Relaxed structures: P-3m1 Ni2In3(10-10) on Pnma CoB(001)

2 cells of Ni2In3(10-10) on 3 of CoB(001), with [0001] along [100]; the film is strained by +4.2% and −3.0% in the plane and −0.5% along its normal. The learned potential PET-MAD placed the film on the substrate, for up to three pairs of terminations. DFT then relaxed up to 6 Å on each side of the interface, with the rest of the substrate held and the rest of the film rigid, and the same atoms of each slab alone.

The interface (36 B, 36 Co, 24 In and 16 Ni atoms), relaxed in r2SCAN+rVV10:
112
Lattice="0 5.1057 0 -9.123 0 0 0 0 40.32" pbc="T T F"
Co -6.843 3.602 7.364
Co -3.802 3.602 7.364
Co -0.761 3.602 7.364
B -8.363 4.874 7.355
B -5.322 4.874 7.355
B -2.281 4.874 7.355
B -6.844 0.347 7.965
B -3.803 0.347 7.965
B -0.762 0.347 7.965
Co -8.364 1.629 8.226
Co -5.323 1.629 8.226
Co -2.283 1.629 8.226
B -6.843 2.75 9.182
B -3.802 2.75 9.182
B -0.761 2.75 9.182
Co -8.363 4.141 9.235
Co -5.322 4.141 9.235
Co -2.281 4.141 9.235
Co -6.843 0.927 10.15
Co -3.803 0.927 10.15
Co -0.762 0.927 10.15
B -8.363 2.349 10.151
B -5.322 2.349 10.151
B -2.281 2.349 10.151
Co -6.842 3.474 11.131
Co -3.801 3.474 11.131
Co -0.76 3.474 11.131
B -8.363 4.94 11.111
B -5.322 4.94 11.111
B -2.281 4.94 11.111
B -6.842 0.166 12.076
B -3.801 0.166 12.076
B -0.76 0.166 12.076
Co -8.363 1.649 12.083
Co -5.322 1.649 12.083
Co -2.281 1.649 12.083
B -6.842 2.719 13.042
B -3.801 2.719 13.042
B -0.76 2.719 13.042
Co -8.363 4.201 13.035
Co -5.322 4.201 13.035
Co -2.281 4.201 13.035
Co -6.845 0.909 14.019
Co -3.798 0.909 14.019
Co -0.76 0.904 14.025
B -8.359 2.386 14.011
B -5.322 2.393 14.011
B -2.284 2.386 14.011
Co -6.852 3.483 14.979
Co -3.791 3.483 14.979
Co -0.76 3.459 14.958
B -8.366 4.923 14.993
B -5.321 4.948 14.987
B -2.276 4.923 14.993
Co -8.33 1.617 15.939
Co -2.312 1.617 15.939
Co -5.321 1.691 15.912
B -6.825 0.181 15.976
B -3.817 0.181 15.976
B -0.76 0.201 15.966
B -0.759 2.704 16.852
B -6.824 2.802 16.935
B -3.818 2.802 16.935
Co -8.446 4.196 16.93
Co -5.321 4.22 16.935
Co -2.196 4.195 16.929
B -8.325 2.292 17.8
B -2.317 2.292 17.8
Co -6.656 1.012 17.852
Co -3.985 1.012 17.853
Co -0.76 1.062 17.956
B -5.321 2.494 18.025
Ni -7.047 3.433 18.891
Ni -3.594 3.436 18.889
In -0.761 3.758 19.217
In -8.002 0.721 19.916
In -2.64 0.726 19.918
Ni -5.318 2.087 20.125
In -5.32 4.685 20.352
Ni -0.757 2.016 20.93
In -7.585 2.985 21.677
In -3.048 2.99 21.677
In -5.315 1.054 22.927
Ni -5.316 3.573 22.927
Ni -0.754 3.429 23.029
In -0.754 0.874 23.108
In -7.596 4.645 24.219
In -3.035 4.645 24.219
Ni -7.596 2.114 24.258
Ni -3.035 2.114 24.258
In -5.316 2.829 25.499
In -0.754 2.829 25.499
Ni -7.597 3.544 26.74
Ni -3.035 3.544 26.74
In -7.596 1.012 26.78
In -3.035 1.012 26.78
Ni -5.314 2.099 28.009
Ni -0.753 2.099 28.009
In -5.318 4.633 27.951
In -0.757 4.633 27.951
In -7.597 2.883 29.275
In -3.035 2.883 29.275
In -5.313 0.978 30.477
In -0.751 0.978 30.477
Ni -5.316 3.532 30.46
Ni -0.755 3.532 30.46
Ni -7.59 2.151 31.787
Ni -3.028 2.151 31.787
In -7.597 4.693 31.936
In -3.035 4.693 31.936
In -5.308 2.598 33.01
In -0.746 2.598 33.01

The strained slab of P-3m1 Ni2In3(10-10) alone (24 In and 16 Ni atoms), relaxed in r2SCAN+rVV10:
40
Lattice="0 5.1057 0 -9.123 0 0 0 0 26.88" pbc="T T F"
In -7.591 1.198 6.556
In -3.031 1.198 6.555
Ni -7.595 3.711 6.788
Ni -3.031 3.712 6.788
In -5.312 4.676 7.539
In -0.751 4.679 7.54
Ni -5.307 2.173 7.801
Ni -0.744 2.176 7.801
In -7.588 2.852 9.121
In -3.026 2.852 9.12
In -5.309 1.007 10.251
In -0.747 1.008 10.252
Ni -5.306 3.556 10.307
Ni -0.745 3.556 10.307
In -7.59 4.66 11.549
In -3.028 4.66 11.549
Ni -7.59 2.128 11.588
Ni -3.028 2.128 11.588
In -5.309 2.843 12.829
In -0.748 2.843 12.829
In -7.59 1.027 14.11
In -3.028 1.027 14.11
Ni -7.59 3.558 14.07
Ni -3.028 3.558 14.07
Ni -5.308 2.114 15.339
Ni -0.746 2.114 15.339
In -5.312 4.648 15.281
In -0.75 4.648 15.281
In -7.59 2.898 16.605
In -3.029 2.898 16.605
In -5.306 0.993 17.807
In -0.745 0.993 17.807
Ni -5.31 3.546 17.79
Ni -0.748 3.546 17.79
Ni -7.583 2.166 19.117
Ni -3.022 2.166 19.117
In -7.59 4.708 19.266
In -3.029 4.708 19.266
In -5.301 2.613 20.34
In -0.74 2.613 20.34

The interface (36 B, 36 Co, 24 In and 16 Ni atoms), relaxed in r2SCAN+rVV10:
112
Lattice="0 5.1057 0 -9.123 0 0 0 0 40.32" pbc="T T F"
Co -6.845 1.039 7.276
Co -3.804 1.039 7.276
Co -0.763 1.039 7.276
B -8.363 2.393 7.292
B -5.322 2.393 7.292
B -2.281 2.393 7.292
Co -6.842 3.434 8.041
Co -3.801 3.434 8.041
Co -0.76 3.434 8.041
B -8.363 4.901 8.055
B -5.322 4.901 8.055
B -2.281 4.901 8.055
B -6.843 0.132 9.049
B -3.802 0.132 9.049
B -0.761 0.132 9.049
Co -8.364 1.615 9.134
Co -5.323 1.615 9.134
Co -2.282 1.615 9.134
B -6.843 2.729 10.042
B -3.801 2.729 10.042
B -0.761 2.729 10.042
Co -8.363 4.193 10.043
Co -5.322 4.193 10.043
Co -2.281 4.193 10.043
Co -6.843 0.907 11.015
Co -3.802 0.907 11.015
Co -0.761 0.907 11.015
B -8.362 2.384 11.01
B -5.321 2.384 11.01
B -2.28 2.384 11.01
Co -6.842 3.457 11.96
Co -3.801 3.457 11.96
Co -0.76 3.457 11.96
B -8.363 4.94 11.967
B -5.322 4.94 11.967
B -2.281 4.94 11.967
B -6.842 0.166 12.942
B -3.801 0.166 12.942
B -0.76 0.166 12.942
Co -8.363 1.649 12.949
Co -5.322 1.649 12.949
Co -2.281 1.649 12.949
B -6.842 2.717 13.911
B -3.801 2.721 13.894
B -0.76 2.717 13.911
Co -8.363 4.2 13.905
Co -5.334 4.198 13.889
Co -2.268 4.198 13.889
Co -6.832 0.906 14.89
Co -3.801 0.911 14.875
Co -0.77 0.906 14.89
B -8.363 2.378 14.881
B -5.314 2.378 14.895
B -2.289 2.378 14.895
Co -3.801 3.444 15.757
Co -6.844 3.461 15.828
Co -0.758 3.461 15.828
B -5.322 4.991 15.815
B -2.28 4.99 15.815
B -8.363 4.924 15.908
B -6.828 0.188 16.823
B -3.801 0.168 16.772
B -0.774 0.187 16.823
Co -8.363 1.636 16.792
Co -5.234 1.674 16.977
Co -2.367 1.674 16.977
Co -5.234 4.149 17.599
Co -2.369 4.148 17.6
B -6.861 2.63 17.662
B -0.74 2.631 17.661
Co -8.362 4.02 17.812
B -3.801 2.771 18.052
In -1.284 0.204 19.45
Ni -5.894 2.677 19.36
Ni -1.701 2.679 19.361
In -6.311 0.204 19.452
Ni -3.799 3.999 19.837
In -8.359 1.926 20.416
In -3.797 1.495 20.554
Ni -8.359 4.38 20.708
In -6.014 3.488 21.822
In -1.578 3.489 21.823
Ni -3.796 2.743 23.04
Ni -8.357 2.87 23.037
In -3.796 0.179 23.139
In -8.357 0.292 23.088
In -6.076 1.699 24.293
In -1.515 1.699 24.293
Ni -6.076 4.23 24.333
Ni -1.515 4.23 24.333
In -8.357 3.516 25.573
In -3.795 3.516 25.573
Ni -6.076 2.801 26.814
Ni -1.515 2.801 26.814
In -6.076 0.227 26.854
In -1.514 0.227 26.854
In -8.36 1.711 28.025
In -3.798 1.711 28.025
Ni -8.355 4.245 28.083
Ni -3.794 4.245 28.083
In -6.077 3.461 29.35
In -1.515 3.461 29.35
Ni -8.358 2.813 30.534
Ni -3.796 2.813 30.534
In -8.354 0.26 30.552
In -3.793 0.26 30.552
Ni -6.069 4.193 31.862
Ni -1.508 4.193 31.862
In -6.077 1.651 32.011
In -1.515 1.651 32.011
In -8.349 3.746 33.084
In -3.787 3.746 33.084

The interface (36 B, 36 Co, 24 In and 16 Ni atoms), relaxed in r2SCAN+rVV10:
112
Lattice="0 5.1057 0 -9.123 0 0 0 0 40.32" pbc="T T F"
Co -6.845 1.039 7.375
Co -3.804 1.039 7.375
Co -0.763 1.039 7.375
B -8.363 2.393 7.391
B -5.322 2.393 7.391
B -2.281 2.393 7.391
Co -6.842 3.434 8.14
Co -3.801 3.434 8.14
Co -0.76 3.434 8.14
B -8.363 4.901 8.154
B -5.322 4.901 8.154
B -2.281 4.901 8.154
B -6.843 0.132 9.148
B -3.802 0.132 9.148
B -0.761 0.132 9.148
Co -8.364 1.615 9.233
Co -5.323 1.615 9.233
Co -2.282 1.615 9.233
B -6.843 2.729 10.141
B -3.801 2.729 10.141
B -0.761 2.729 10.141
Co -8.363 4.193 10.142
Co -5.322 4.193 10.142
Co -2.281 4.193 10.142
Co -6.843 0.907 11.114
Co -3.802 0.907 11.114
Co -0.761 0.907 11.114
B -8.362 2.384 11.109
B -5.321 2.384 11.109
B -2.28 2.384 11.109
Co -6.842 3.457 12.059
Co -3.801 3.457 12.059
Co -0.76 3.457 12.059
B -8.363 4.94 12.066
B -5.322 4.94 12.066
B -2.281 4.94 12.066
B -6.842 0.166 13.041
B -3.801 0.166 13.041
B -0.76 0.166 13.041
Co -8.363 1.649 13.048
Co -5.322 1.649 13.048
Co -2.281 1.649 13.048
B -6.846 2.721 14.004
B -3.798 2.721 14.004
B -0.76 2.716 14.005
Co -8.365 4.198 13.996
Co -5.322 4.213 13.996
Co -2.278 4.198 13.996
Co -6.852 0.909 14.986
Co -3.792 0.909 14.986
Co -0.76 0.896 14.975
B -8.371 2.378 14.989
B -5.322 2.398 14.966
B -2.273 2.378 14.989
Co -0.76 3.43 15.933
Co -6.845 3.456 15.912
Co -3.798 3.456 15.912
B -8.352 4.957 15.945
B -5.322 4.971 15.94
B -2.291 4.957 15.944
B -0.76 0.114 16.852
B -6.837 0.21 16.91
B -3.807 0.209 16.909
Co -5.321 1.695 16.943
Co -8.412 1.646 16.988
Co -2.233 1.645 16.988
B -6.886 2.666 17.795
B -3.757 2.667 17.796
Co -8.297 4.176 17.829
Co -5.321 4.218 17.807
Co -2.347 4.177 17.829
B -0.761 2.785 17.94
In -0.76 0.545 19.249
In -5.323 1.422 19.395
Ni -8.095 2.331 19.393
Ni -2.547 2.331 19.393
In -7.435 4.632 20.382
In -3.211 4.633 20.38
In -0.762 3.071 21.532
Ni -5.323 0.488 21.758
Ni -0.762 0.555 21.8
In -5.322 3.054 21.83
In -7.617 1.167 22.939
In -3.03 1.167 22.939
Ni -0.762 1.94 24.137
Ni -5.324 1.941 24.162
In -0.762 4.497 24.225
In -5.324 4.529 24.34
In -7.604 3.053 25.449
In -3.043 3.053 25.449
Ni -7.604 0.522 25.489
Ni -3.043 0.522 25.489
In -5.324 1.236 26.729
In -0.762 1.236 26.729
Ni -7.604 1.952 27.97
Ni -3.043 1.952 27.97
In -7.604 4.526 28.01
In -3.042 4.526 28.01
Ni -5.322 0.514 29.245
Ni -0.76 0.514 29.245
In -5.324 3.068 29.296
In -0.763 3.068 29.296
In -7.604 1.23 30.435
In -3.043 1.23 30.435
Ni -5.327 1.934 31.749
Ni -0.766 1.934 31.749
In -5.325 4.53 32.001
In -0.764 4.53 32.001
Ni -7.605 0.378 32.765
Ni -3.043 0.378 32.765
In -7.607 2.892 33.014
In -3.045 2.892 33.014

The strained slab of P-3m1 Ni2In3(10-10) alone (24 In and 16 Ni atoms), relaxed in r2SCAN+rVV10:
40
Lattice="0 5.1057 0 -9.123 0 0 0 0 26.88" pbc="T T F"
In -5.327 1.433 6.573
In -0.766 1.433 6.573
In -7.611 4.43 7.615
In -3.049 4.43 7.615
Ni -7.608 1.865 7.736
Ni -3.046 1.865 7.736
Ni -5.325 0.501 9.097
Ni -0.763 0.501 9.097
In -5.33 3.057 9.076
In -0.768 3.057 9.076
In -7.607 1.15 10.254
In -3.046 1.15 10.254
Ni -5.326 1.925 11.537
Ni -0.765 1.925 11.537
In -5.328 4.5 11.603
In -0.766 4.5 11.603
Ni -7.609 0.491 12.813
Ni -3.047 0.491 12.813
In -7.609 3.022 12.774
In -3.047 3.022 12.774
In -5.328 1.206 14.053
In -0.767 1.206 14.053
Ni -7.609 1.921 15.294
Ni -3.047 1.921 15.294
In -7.609 4.495 15.334
In -3.047 4.495 15.334
Ni -5.326 0.484 16.569
Ni -0.765 0.484 16.569
In -5.329 3.038 16.62
In -0.767 3.038 16.62
In -7.609 1.2 17.759
In -3.047 1.2 17.759
Ni -5.332 1.904 19.074
Ni -0.77 1.904 19.074
In -5.33 4.499 19.325
In -0.768 4.499 19.325
Ni -7.609 0.347 20.089
Ni -3.048 0.347 20.089
In -7.611 2.862 20.338
In -3.05 2.862 20.338
